Relaxed structures from a DFT study of Se on W's site in free-standing monolayer WSe2 (2H) under 2% biaxial compression

They can include metastable forms and reference structures, such as a clean host or a free molecule. Learned potentials proposed many of the starting structures, and made any amorphous part.

A slab (Se73W35, charge -1, net moment 1 μB), relaxed in HSE06:
108
Lattice="19.3288 0 0 -9.6644 16.7392 0 0 0 19" pbc="T T F"
Se 0.001 1.904 7.842
Se 3.218 1.875 7.826
Se 6.446 1.86 7.816
Se 9.665 1.86 7.815
Se 12.885 1.86 7.817
Se 16.116 1.872 7.83
Se 8.055 4.649 7.815
Se 11.276 4.649 7.816
Se -1.615 4.68 7.808
Se 1.615 4.678 7.809
Se 4.834 4.657 7.814
Se 14.496 4.656 7.815
Se -3.22 7.448 7.811
Se 3.22 7.448 7.81
Se 6.443 7.44 7.815
Se 9.665 7.438 7.815
Se 12.886 7.44 7.816
Se 0 7.451 7.813
Se -4.822 10.221 7.813
Se -1.607 10.23 7.812
Se 1.606 10.23 7.812
Se 4.821 10.22 7.812
Se 8.053 10.228 7.816
Se 11.276 10.228 7.816
Se -6.409 12.987 7.803
Se -3.207 13.011 7.815
Se -0.001 13.017 7.812
Se 3.205 13.01 7.814
Se 6.407 12.986 7.803
Se 9.664 13.03 7.823
Se -7.909 15.772 7.759
Se -4.786 15.79 7.792
Se -1.601 15.808 7.813
Se 1.6 15.808 7.814
Se 4.784 15.789 7.791
Se 7.907 15.769 7.758
W 3.329 0.006 9.499
W 9.664 0 9.501
W 15.998 -0.001 9.5
W -1.606 2.838 9.5
W 1.614 2.834 9.499
W 4.838 2.798 9.499
W 8.057 2.789 9.5
W 11.273 2.789 9.501
W 14.493 2.798 9.501
W -3.224 5.602 9.5
W -0.001 5.601 9.5
W 3.225 5.602 9.499
W 6.446 5.582 9.5
W 9.665 5.58 9.5
W 12.884 5.582 9.5
W -4.829 8.37 9.5
W -1.611 8.378 9.5
W 1.611 8.378 9.5
W 4.829 8.369 9.5
W 8.054 8.369 9.5
W 11.275 8.369 9.5
W -6.429 11.144 9.5
W 6.428 11.143 9.5
W -3.214 11.153 9.5
W 0 11.161 9.5
W 3.213 11.153 9.5
W 9.664 11.157 9.5
W -7.979 13.908 9.499
W -4.816 13.936 9.5
W -1.601 13.948 9.501
W 1.601 13.947 9.501
W 4.814 13.935 9.5
W 7.978 13.906 9.5
Se 9.662 16.053 9.501
W -3.206 16.728 9.5
W 3.206 16.727 9.501
Se 0.001 1.904 11.158
Se 3.218 1.875 11.172
Se 6.446 1.861 11.184
Se 9.665 1.861 11.186
Se 12.885 1.86 11.184
Se 16.117 1.872 11.17
Se 8.054 4.65 11.185
Se 11.275 4.649 11.185
Se -1.615 4.68 11.192
Se 1.616 4.678 11.19
Se 4.834 4.657 11.185
Se 14.496 4.656 11.186
Se -3.22 7.448 11.189
Se 3.22 7.447 11.189
Se 6.443 7.44 11.184
Se 9.665 7.438 11.185
Se 12.886 7.44 11.185
Se 0 7.451 11.187
Se -4.822 10.22 11.188
Se -1.607 10.23 11.189
Se 1.606 10.229 11.188
Se 4.821 10.219 11.188
Se 8.053 10.228 11.184
Se 11.275 10.228 11.184
Se -6.409 12.988 11.198
Se -3.207 13.011 11.186
Se -0.001 13.016 11.189
Se 3.205 13.01 11.186
Se 6.408 12.986 11.197
Se 9.664 13.03 11.176
Se -7.91 15.773 11.238
Se -4.787 15.791 11.208
Se -1.601 15.808 11.188
Se 1.6 15.807 11.188
Se 4.784 15.789 11.209
Se 7.908 15.769 11.242

A slab (Se73W35, charge -2), relaxed in r2SCAN+rVV10:
108
Lattice="19.3992 0 0 -9.6996 16.8002 0 0 0 19" pbc="T T F"
Se 0.001 1.92 7.794
Se 3.225 1.877 7.828
Se 6.469 1.863 7.811
Se 9.7 1.865 7.809
Se 12.932 1.863 7.811
Se 16.176 1.877 7.829
Se -1.612 4.681 7.806
Se 1.613 4.68 7.806
Se 4.85 4.668 7.811
Se 8.083 4.664 7.813
Se 11.318 4.664 7.813
Se 14.55 4.668 7.811
Se -3.229 7.468 7.809
Se 0.001 7.476 7.806
Se 3.23 7.468 7.809
Se 6.467 7.468 7.812
Se 9.7 7.467 7.812
Se 12.934 7.468 7.812
Se -4.839 10.259 7.809
Se -1.611 10.265 7.808
Se 1.613 10.265 7.808
Se 4.84 10.258 7.809
Se 8.083 10.272 7.813
Se 11.317 10.272 7.813
Se -6.433 13.043 7.799
Se 6.434 13.042 7.799
Se -3.218 13.059 7.812
Se 0.001 13.062 7.805
Se 3.219 13.059 7.812
Se 9.7 13.094 7.824
Se -7.937 15.846 7.754
Se -4.801 15.846 7.77
Se 4.802 15.845 7.769
Se 7.939 15.847 7.754
Se -1.608 15.863 7.812
Se 1.609 15.864 7.812
W 9.7 0 9.499
W -1.62 2.836 9.499
W 1.623 2.835 9.499
W 4.856 2.802 9.499
W 8.087 2.795 9.499
W 11.314 2.795 9.499
W 14.545 2.802 9.499
W -3.229 5.614 9.499
W 0 5.619 9.499
W 3.23 5.614 9.499
W 6.469 5.602 9.499
W 9.7 5.6 9.499
W 12.932 5.602 9.499
W -4.846 8.399 9.499
W -1.615 8.406 9.499
W 1.616 8.406 9.499
W 4.847 8.399 9.499
W 8.084 8.403 9.499
W 11.317 8.403 9.499
W -6.45 11.19 9.499
W -3.224 11.193 9.499
W 0.001 11.2 9.499
W 3.225 11.193 9.499
W 6.451 11.189 9.499
W 9.7 11.207 9.499
W -8.002 13.974 9.5
W -4.831 13.998 9.5
W -1.604 13.995 9.499
W 1.605 13.995 9.499
W 4.832 13.998 9.499
W 8.003 13.973 9.499
Se 9.701 16.158 9.5
W -6.336 16.793 9.5
W -3.228 16.78 9.499
W 3.23 16.78 9.499
W 6.337 16.792 9.499
Se 0.001 1.92 11.204
Se 3.225 1.877 11.171
Se 6.469 1.863 11.188
Se 9.7 1.865 11.189
Se 12.932 1.863 11.187
Se 16.176 1.877 11.17
Se -1.612 4.681 11.193
Se 1.613 4.68 11.193
Se 4.85 4.668 11.187
Se 8.083 4.664 11.186
Se 11.318 4.664 11.185
Se 14.55 4.668 11.187
Se -3.229 7.468 11.19
Se 0.001 7.476 11.192
Se 3.23 7.468 11.19
Se 6.467 7.467 11.187
Se 9.7 7.467 11.187
Se 12.934 7.468 11.187
Se -4.839 10.258 11.19
Se -1.611 10.265 11.191
Se 1.612 10.265 11.191
Se 4.84 10.258 11.19
Se 8.083 10.272 11.185
Se 11.317 10.272 11.185
Se -6.432 13.043 11.2
Se 6.434 13.042 11.2
Se -3.218 13.059 11.187
Se 0.001 13.062 11.194
Se 3.219 13.059 11.187
Se 9.7 13.094 11.175
Se -7.937 15.846 11.246
Se -4.8 15.845 11.229
Se 4.802 15.845 11.229
Se 7.939 15.847 11.244
Se -1.608 15.864 11.187
Se 1.609 15.864 11.187

A slab (Se73W35, charge -2), relaxed in r2SCAN+rVV10:
108
Lattice="19.3992 0 0 -9.6996 16.8002 0 0 0 19" pbc="T T F"
Se -7.794 15.7 7.501
Se -0.004 1.916 7.842
Se 6.456 1.862 7.807
Se 9.697 1.866 7.815
Se 12.931 1.865 7.815
Se 16.166 1.866 7.812
Se -1.618 4.687 7.806
Se 1.616 4.715 7.783
Se 4.837 4.653 7.82
Se 8.077 4.665 7.815
Se 11.314 4.667 7.813
Se 14.549 4.668 7.815
Se -3.23 7.467 7.806
Se -0.001 7.479 7.811
Se 3.234 7.476 7.81
Se 6.466 7.466 7.813
Se 9.698 7.472 7.815
Se 12.931 7.469 7.815
Se -4.829 10.25 7.808
Se -1.605 10.261 7.808
Se 1.617 10.266 7.806
Se 4.842 10.261 7.81
Se 8.088 10.284 7.82
Se 11.314 10.277 7.807
Se -6.408 13.019 7.815
Se -3.196 13.045 7.799
Se 6.424 13.042 7.783
Se 0.01 13.059 7.808
Se 3.221 13.061 7.811
Se -4.78 15.839 7.815
Se 8.038 15.845 7.843
Se -1.592 15.857 7.808
Se 1.618 15.863 7.806
Se 4.831 15.857 7.806
Se 3.169 1.832 7.861
Se 9.698 13.139 7.861
W 6.509 0 9.5
W 16.116 0.011 9.5
W 4.841 2.778 9.5
W 8.073 2.795 9.5
W 11.312 2.801 9.5
W 14.55 2.799 9.5
W 17.748 2.837 9.5
W 1.577 2.909 9.5
W -3.229 5.618 9.5
W 0.009 5.621 9.5
W 3.223 5.619 9.5
W 6.46 5.598 9.5
W 9.697 5.601 9.5
W 12.929 5.602 9.5
W -4.84 8.395 9.5
W -1.619 8.404 9.5
W 1.617 8.409 9.5
W 4.849 8.4 9.5
W 8.081 8.406 9.5
W 11.315 8.411 9.5
W -6.445 11.162 9.5
W -3.213 11.19 9.5
W 0.007 11.196 9.5
W 3.225 11.194 9.5
W 6.444 11.199 9.5
W 9.714 11.218 9.5
W -7.961 14.042 9.5
W -4.79 13.965 9.5
W -1.598 13.987 9.5
W 1.612 13.999 9.5
W 4.836 13.981 9.5
W 7.969 13.979 9.5
Se -9.084 16.444 9.5
W -6.442 16.673 9.5
W 0.009 16.793 9.5
W 3.219 16.787 9.5
Se 3.169 1.831 11.139
Se 9.698 13.139 11.139
Se -0.004 1.916 11.158
Se 6.456 1.862 11.194
Se 9.697 1.866 11.186
Se 12.931 1.865 11.186
Se 16.166 1.866 11.188
Se -1.618 4.687 11.194
Se 1.616 4.715 11.217
Se 4.837 4.653 11.181
Se 8.077 4.665 11.185
Se 11.314 4.667 11.188
Se 14.549 4.668 11.186
Se -3.23 7.467 11.195
Se -0.001 7.479 11.19
Se 3.234 7.476 11.191
Se 6.466 7.466 11.188
Se 9.698 7.472 11.185
Se 12.931 7.469 11.186
Se -4.829 10.25 11.193
Se -1.605 10.261 11.193
Se 1.617 10.266 11.194
Se 4.842 10.261 11.191
Se 8.088 10.284 11.181
Se 11.314 10.278 11.194
Se -6.409 13.02 11.185
Se -3.196 13.045 11.202
Se 6.424 13.042 11.217
Se 0.01 13.059 11.193
Se 3.222 13.061 11.19
Se -4.78 15.84 11.185
Se 8.039 15.845 11.157
Se -1.592 15.857 11.193
Se 1.618 15.863 11.195
Se 4.831 15.857 11.194
Se -7.794 15.7 11.499

A slab (Se73W35, charge -2, net moment 2 μB), relaxed in r2SCAN+rVV10:
108
Lattice="19.3992 0 0 -9.6996 16.8002 0 0 0 19" pbc="T T F"
Se -7.897 15.827 7.721
Se 7.897 15.826 7.721
Se 0 1.89 7.84
Se 3.227 1.874 7.829
Se 6.47 1.864 7.812
Se 9.7 1.868 7.812
Se 12.93 1.864 7.813
Se 16.175 1.874 7.831
Se -1.619 4.69 7.805
Se 1.619 4.689 7.805
Se 4.852 4.671 7.811
Se 8.082 4.668 7.811
Se 11.318 4.667 7.811
Se 14.548 4.67 7.811
Se -3.23 7.471 7.806
Se 0 7.474 7.81
Se 3.23 7.471 7.806
Se 6.466 7.469 7.812
Se 9.7 7.47 7.816
Se 12.934 7.469 7.813
Se -4.836 10.256 7.808
Se -1.612 10.263 7.806
Se 1.612 10.263 7.806
Se 4.836 10.256 7.808
Se 8.081 10.275 7.814
Se 11.319 10.275 7.814
Se -6.421 13.032 7.779
Se 6.421 13.031 7.779
Se -3.214 13.056 7.811
Se 0 13.059 7.81
Se 3.214 13.055 7.811
Se 9.7 13.09 7.831
Se -4.797 15.843 7.787
Se 4.796 15.842 7.786
Se -1.603 15.864 7.808
Se 1.604 15.864 7.808
W 9.7 -0.001 9.5
W -1.606 2.841 9.5
W 1.61 2.839 9.5
W 4.857 2.806 9.5
W 8.085 2.802 9.5
W 11.315 2.801 9.5
W 14.544 2.806 9.5
W -3.234 5.619 9.5
W 0 5.616 9.5
W 3.234 5.619 9.5
W 6.469 5.603 9.5
W 9.7 5.598 9.5
W 12.931 5.603 9.5
W -4.843 8.397 9.5
W -1.617 8.406 9.5
W 1.618 8.406 9.5
W 4.843 8.397 9.5
W 8.08 8.407 9.5
W 11.32 8.407 9.5
W -6.444 11.192 9.5
W -3.221 11.19 9.5
W 0 11.192 9.5
W 3.222 11.19 9.5
W 6.445 11.192 9.5
W 9.7 11.201 9.5
W -7.95 13.974 9.5
W -4.835 13.979 9.5
W -1.605 14 9.5
W 1.605 14 9.5
W 4.835 13.979 9.5
W 7.949 13.973 9.5
Se 9.699 15.969 9.5
W -6.351 16.796 9.5
W -3.212 16.785 9.5
W 3.212 16.784 9.501
W 6.349 16.793 9.5
Se 0 1.891 11.16
Se 3.227 1.875 11.171
Se 6.47 1.865 11.188
Se 9.7 1.868 11.188
Se 12.93 1.865 11.188
Se 16.175 1.874 11.17
Se -1.619 4.69 11.195
Se 1.619 4.689 11.194
Se 4.851 4.671 11.188
Se 8.082 4.668 11.189
Se 11.318 4.668 11.189
Se 14.548 4.671 11.189
Se -3.23 7.471 11.194
Se 0 7.474 11.19
Se 3.23 7.471 11.194
Se 6.466 7.469 11.187
Se 9.7 7.47 11.184
Se 12.934 7.469 11.188
Se -4.836 10.256 11.193
Se -1.612 10.263 11.194
Se 1.612 10.263 11.194
Se 4.836 10.255 11.192
Se 8.081 10.275 11.186
Se 11.318 10.275 11.186
Se -6.421 13.032 11.222
Se 6.421 13.031 11.222
Se -3.214 13.055 11.189
Se 0 13.059 11.19
Se 3.214 13.055 11.189
Se 9.7 13.09 11.169
Se -4.797 15.843 11.214
Se 4.796 15.842 11.215
Se -1.604 15.864 11.193
Se 1.604 15.864 11.193
Se -7.897 15.827 11.279
Se 7.897 15.826 11.279

A slab (Se73W35, charge -2), relaxed in HSE06:
108
Lattice="19.3288 0 0 -9.6644 16.7392 0 0 0 19" pbc="T T F"
Se 0.001 1.911 7.8
Se 3.216 1.875 7.83
Se 6.446 1.857 7.817
Se 9.665 1.859 7.815
Se 12.884 1.857 7.818
Se 16.114 1.875 7.831
Se 8.054 4.648 7.818
Se 11.277 4.648 7.818
Se -1.607 4.662 7.813
Se 1.608 4.662 7.812
Se 4.833 4.654 7.816
Se 14.497 4.653 7.817
Se -3.217 7.442 7.814
Se 0.001 7.449 7.812
Se 3.218 7.442 7.814
Se 6.443 7.442 7.817
Se 9.665 7.441 7.817
Se 12.887 7.442 7.817
Se -4.821 10.222 7.814
Se -1.606 10.228 7.814
Se 1.607 10.229 7.814
Se 4.823 10.223 7.814
Se 8.054 10.235 7.818
Se 11.276 10.235 7.819
Se -6.412 12.998 7.806
Se -3.208 13.013 7.817
Se 0 13.015 7.812
Se 3.209 13.013 7.817
Se 6.413 12.998 7.805
Se 9.665 13.044 7.825
Se -7.92 15.79 7.761
Se -4.789 15.791 7.781
Se -1.603 15.807 7.817
Se 1.604 15.807 7.817
Se 4.79 15.791 7.782
Se 7.921 15.792 7.765
W 3.341 0.001 9.5
W 9.665 -0.001 9.502
W 15.989 0.001 9.501
W -1.62 2.822 9.5
W 1.622 2.822 9.5
W 4.839 2.795 9.5
W 8.057 2.787 9.501
W 11.272 2.787 9.501
W 14.491 2.795 9.502
W -3.217 5.595 9.501
W 0.001 5.599 9.501
W 3.219 5.595 9.5
W 6.446 5.584 9.5
W 9.665 5.58 9.501
W 12.884 5.584 9.501
W -4.828 8.37 9.501
W -1.609 8.376 9.501
W 1.61 8.376 9.501
W 4.829 8.37 9.501
W 8.055 8.373 9.501
W 11.276 8.373 9.501
W -6.427 11.15 9.501
W -3.213 11.154 9.501
W 0 11.16 9.501
W 3.214 11.154 9.501
W 6.429 11.15 9.501
W 9.665 11.167 9.501
W -7.982 13.922 9.5
W -4.815 13.945 9.501
W -1.6 13.945 9.501
W 1.6 13.945 9.501
W 4.816 13.945 9.501
W 7.983 13.922 9.501
Se 9.668 16.108 9.503
W -3.214 16.721 9.501
W 3.215 16.721 9.502
Se 0.001 1.911 11.201
Se 3.216 1.875 11.17
Se 6.445 1.858 11.185
Se 9.664 1.859 11.187
Se 12.884 1.858 11.186
Se 16.115 1.875 11.171
Se 8.053 4.649 11.184
Se 11.276 4.649 11.184
Se -1.606 4.661 11.189
Se 1.608 4.662 11.188
Se 4.833 4.654 11.184
Se 14.497 4.654 11.185
Se -3.217 7.442 11.188
Se 0.001 7.449 11.19
Se 3.219 7.442 11.187
Se 6.443 7.442 11.184
Se 9.665 7.441 11.185
Se 12.887 7.442 11.185
Se -4.821 10.222 11.188
Se -1.606 10.228 11.188
Se 1.607 10.228 11.188
Se 4.823 10.223 11.188
Se 8.054 10.235 11.183
Se 11.276 10.235 11.183
Se -6.413 12.998 11.196
Se -3.208 13.013 11.186
Se 0 13.015 11.191
Se 3.209 13.013 11.185
Se 6.414 12.998 11.196
Se 9.665 13.044 11.176
Se -7.919 15.791 11.239
Se -4.79 15.791 11.22
Se -1.603 15.807 11.186
Se 1.603 15.807 11.186
Se 4.79 15.791 11.221
Se 7.921 15.792 11.237

A slab (Se73W35, charge -2), relaxed in HSE06:
108
Lattice="19.3288 0 0 -9.6644 16.7392 0 0 0 19" pbc="T T F"
Se -7.77 15.646 7.523
Se -0.005 1.905 7.848
Se 6.431 1.856 7.811
Se 9.659 1.861 7.819
Se 12.88 1.86 7.818
Se 16.1 1.864 7.812
Se 4.818 4.637 7.824
Se 8.047 4.65 7.818
Se -1.614 4.666 7.813
Se 1.608 4.699 7.789
Se 11.271 4.652 7.816
Se 14.494 4.654 7.818
Se -3.219 7.44 7.809
Se 3.221 7.45 7.813
Se 6.441 7.441 7.816
Se 9.661 7.446 7.818
Se 12.882 7.443 7.819
Se -0.003 7.452 7.814
Se -4.813 10.214 7.813
Se -1.6 10.225 7.812
Se 1.61 10.23 7.81
Se 4.823 10.225 7.813
Se 8.057 10.248 7.824
Se 11.272 10.241 7.811
Se -6.386 12.974 7.818
Se -3.185 12.998 7.803
Se 0.01 13.013 7.812
Se 3.209 13.015 7.814
Se 6.399 12.997 7.789
Se -4.765 15.782 7.818
Se -1.588 15.801 7.813
Se 1.611 15.807 7.81
Se 4.816 15.803 7.813
Se 8.012 15.79 7.848
Se 3.156 1.829 7.863
Se 9.658 13.091 7.863
W 6.483 0.001 9.5
W 16.059 0.023 9.501
W 4.822 2.768 9.5
W 8.042 2.787 9.5
W 11.268 2.794 9.5
W 14.492 2.792 9.501
W 17.674 2.82 9.5
W 1.57 2.896 9.5
W -3.22 5.599 9.5
W 0.008 5.602 9.5
W 3.211 5.6 9.5
W 6.435 5.579 9.5
W 9.66 5.582 9.5
W 12.879 5.584 9.5
W -4.824 8.365 9.5
W -1.614 8.374 9.5
W 1.61 8.379 9.5
W 4.83 8.371 9.5
W 8.05 8.376 9.5
W 11.272 8.382 9.5
W -6.424 11.124 9.5
W -3.203 11.15 9.5
W 0.006 11.156 9.5
W 3.212 11.155 9.5
W 6.42 11.158 9.5
W 9.678 11.179 9.5
W -4.774 13.916 9.5
W -1.594 13.938 9.501
W 1.605 13.95 9.501
W 4.817 13.931 9.5
W 7.942 13.931 9.5
W -7.937 13.983 9.5
Se -9.049 16.384 9.502
W -6.413 16.621 9.5
W 0.008 16.734 9.501
W 3.206 16.729 9.501
Se 3.156 1.83 11.137
Se 9.658 13.091 11.137
Se -0.005 1.906 11.153
Se 6.431 1.857 11.19
Se 9.659 1.861 11.182
Se 12.88 1.86 11.183
Se 16.1 1.864 11.189
Se 4.818 4.637 11.177
Se 8.046 4.65 11.182
Se -1.613 4.666 11.188
Se 1.608 4.698 11.211
Se 11.271 4.652 11.185
Se 14.494 4.655 11.182
Se -3.219 7.44 11.191
Se 3.221 7.45 11.187
Se 6.441 7.441 11.184
Se 9.661 7.446 11.182
Se 12.882 7.444 11.182
Se -0.003 7.452 11.187
Se -4.813 10.213 11.188
Se -1.6 10.224 11.188
Se 1.61 10.23 11.19
Se 4.823 10.225 11.187
Se 8.057 10.247 11.177
Se 11.272 10.241 11.19
Se -6.386 12.974 11.183
Se -3.185 12.998 11.198
Se 0.01 13.013 11.189
Se 3.209 13.015 11.187
Se 6.399 12.997 11.212
Se -4.764 15.782 11.183
Se -1.588 15.801 11.188
Se 1.611 15.807 11.191
Se 4.816 15.803 11.188
Se 8.012 15.79 11.153
Se -7.77 15.646 11.477

A slab (Se73W35, charge -2, net moment 2 μB), relaxed in HSE06:
108
Lattice="19.3288 0 0 -9.6644 16.7392 0 0 0 19" pbc="T T F"
Se -7.87 15.767 7.723
Se 7.871 15.766 7.724
Se 3.216 1.868 7.832
Se 6.446 1.858 7.817
Se 9.665 1.861 7.816
Se 12.883 1.857 7.818
Se 16.115 1.867 7.834
Se -1.614 4.671 7.809
Se 1.613 4.67 7.809
Se 4.834 4.655 7.815
Se 8.054 4.651 7.816
Se 11.276 4.651 7.816
Se 14.495 4.654 7.816
Se -3.218 7.443 7.811
Se 0 7.445 7.814
Se 3.218 7.443 7.811
Se 6.443 7.442 7.816
Se 9.665 7.443 7.819
Se 12.886 7.442 7.817
Se -4.818 10.218 7.813
Se -1.606 10.226 7.811
Se 1.605 10.225 7.811
Se 4.818 10.218 7.812
Se 8.052 10.238 7.818
Se 11.277 10.238 7.818
Se -6.396 12.985 7.784
Se -3.202 13.008 7.815
Se 0 13.012 7.813
Se 3.201 13.007 7.815
Se 6.395 12.984 7.783
Se 9.665 13.045 7.837
Se -4.782 15.786 7.793
Se -1.598 15.806 7.812
Se 1.598 15.806 7.813
Se 4.781 15.785 7.793
Se 0 1.877 7.851
W 9.664 -0.002 9.501
W -1.603 2.829 9.501
W 1.607 2.827 9.5
W 4.839 2.797 9.5
W 8.056 2.791 9.5
W 11.273 2.791 9.501
W 14.491 2.796 9.501
W -3.223 5.598 9.501
W 0 5.595 9.5
W 3.223 5.598 9.5
W 6.446 5.583 9.5
W 9.665 5.58 9.5
W 12.884 5.583 9.501
W -4.826 8.367 9.501
W -1.611 8.374 9.5
W 1.611 8.374 9.5
W 4.826 8.366 9.5
W 8.051 8.376 9.5
W 11.278 8.376 9.501
W -6.42 11.15 9.501
W -3.21 11.15 9.501
W 3.209 11.149 9.501
W 6.42 11.149 9.5
W 0 11.153 9.501
W 9.664 11.16 9.5
W -7.919 13.924 9.5
W -4.814 13.927 9.501
W -1.599 13.947 9.501
W 1.598 13.947 9.501
W 4.814 13.927 9.501
W 7.919 13.922 9.5
Se 9.665 15.903 9.501
W -6.333 16.737 9.5
W -3.2 16.724 9.501
W 3.2 16.723 9.501
W 6.331 16.734 9.501
Se 0 1.877 11.151
Se 3.216 1.868 11.169
Se 6.446 1.858 11.183
Se 9.665 1.861 11.185
Se 12.883 1.858 11.184
Se 16.116 1.867 11.167
Se -1.613 4.671 11.192
Se 1.614 4.67 11.191
Se 4.834 4.655 11.185
Se 8.054 4.651 11.185
Se 11.276 4.651 11.185
Se 14.495 4.655 11.186
Se -3.218 7.443 11.19
Se 0 7.445 11.186
Se 3.218 7.443 11.19
Se 6.443 7.442 11.184
Se 9.665 7.444 11.182
Se 12.886 7.442 11.184
Se -4.818 10.218 11.189
Se -1.606 10.225 11.19
Se 1.605 10.225 11.19
Se 4.818 10.218 11.188
Se 8.052 10.238 11.183
Se 11.277 10.238 11.183
Se -6.396 12.985 11.218
Se -3.202 13.008 11.187
Se 0 13.012 11.188
Se 3.202 13.007 11.187
Se 6.396 12.984 11.217
Se 9.664 13.045 11.164
Se -4.782 15.786 11.208
Se -1.598 15.806 11.189
Se 1.598 15.805 11.189
Se 4.781 15.785 11.209
Se -7.872 15.768 11.277
Se 7.871 15.766 11.276

A slab (Se73W35, charge +2), relaxed in rev-vdW-DF2:
108
Lattice="19.4298 0 0 -9.7149 16.8267 0 0 0 19" pbc="T T F"
Se -0.043 2.05 7.742
Se -7.961 15.764 7.743
Se 16.207 1.848 7.822
Se 3.249 1.876 7.783
Se 6.488 1.876 7.792
Se 9.715 1.875 7.789
Se 12.947 1.868 7.79
Se 1.637 4.722 7.787
Se 4.868 4.681 7.792
Se 8.101 4.677 7.789
Se 11.334 4.675 7.795
Se 14.568 4.673 7.796
Se -1.628 4.751 7.758
Se -3.246 7.49 7.794
Se 0.003 7.501 7.793
Se 3.245 7.491 7.787
Se 6.481 7.476 7.789
Se 9.716 7.478 7.795
Se 12.95 7.477 7.785
Se -4.852 10.271 7.794
Se -1.616 10.285 7.787
Se 1.614 10.284 7.787
Se 4.847 10.271 7.792
Se 8.091 10.278 7.79
Se 11.331 10.28 7.797
Se -6.415 13.041 7.758
Se 6.421 13.045 7.766
Se -3.217 13.079 7.794
Se -0.002 13.082 7.787
Se 3.218 13.076 7.796
Se 9.704 13.112 7.822
Se 8.018 15.847 7.841
Se -4.807 15.883 7.787
Se -1.605 15.891 7.787
Se 1.603 15.889 7.793
Se 4.793 15.865 7.766
W 6.504 0.003 9.501
W 9.711 0.008 9.501
W 12.934 -0.001 9.501
Se 0.583 0.337 9.499
W 4.867 2.81 9.501
W 8.103 2.811 9.501
W 11.333 2.801 9.501
W 14.565 2.797 9.501
W -1.66 2.939 9.5
W 1.656 2.877 9.5
W -3.237 5.618 9.501
W -0.004 5.63 9.501
W 3.255 5.632 9.501
W 6.485 5.612 9.501
W 9.715 5.609 9.501
W 12.953 5.615 9.501
W -1.623 8.425 9.501
W 1.627 8.423 9.501
W 4.862 8.406 9.501
W 8.092 8.414 9.501
W 11.339 8.41 9.501
W 14.562 8.408 9.501
W -6.468 11.214 9.501
W -3.23 11.209 9.501
W -0.002 11.217 9.501
W 3.226 11.205 9.501
W 6.466 11.202 9.501
W 9.704 11.215 9.501
W -7.999 13.92 9.501
W -4.841 14.008 9.501
W -1.607 14.024 9.501
W 1.602 14.018 9.501
W 4.84 14.012 9.501
W 7.984 13.975 9.501
W -6.395 16.822 9.5
W 6.379 16.754 9.501
Se 16.207 1.848 11.18
Se 3.248 1.876 11.217
Se 6.488 1.876 11.209
Se 9.715 1.875 11.213
Se 12.947 1.868 11.212
Se 1.637 4.722 11.214
Se 4.868 4.681 11.209
Se 8.101 4.677 11.212
Se 11.334 4.675 11.207
Se 14.568 4.673 11.205
Se -1.628 4.75 11.243
Se -3.245 7.489 11.208
Se 0.004 7.501 11.208
Se 3.245 7.491 11.215
Se 6.481 7.476 11.213
Se 9.715 7.478 11.207
Se 12.95 7.477 11.217
Se -4.852 10.271 11.208
Se -1.616 10.285 11.216
Se 1.614 10.284 11.215
Se 4.847 10.27 11.209
Se 8.091 10.278 11.212
Se 11.331 10.28 11.206
Se -6.415 13.042 11.244
Se 6.421 13.044 11.236
Se -3.217 13.079 11.209
Se -0.002 13.082 11.215
Se 3.218 13.076 11.206
Se 9.704 13.112 11.18
Se 8.018 15.847 11.163
Se -4.807 15.883 11.214
Se -1.605 15.891 11.215
Se 1.603 15.889 11.21
Se 4.793 15.865 11.237
Se -0.043 2.05 11.257
Se -7.961 15.765 11.258
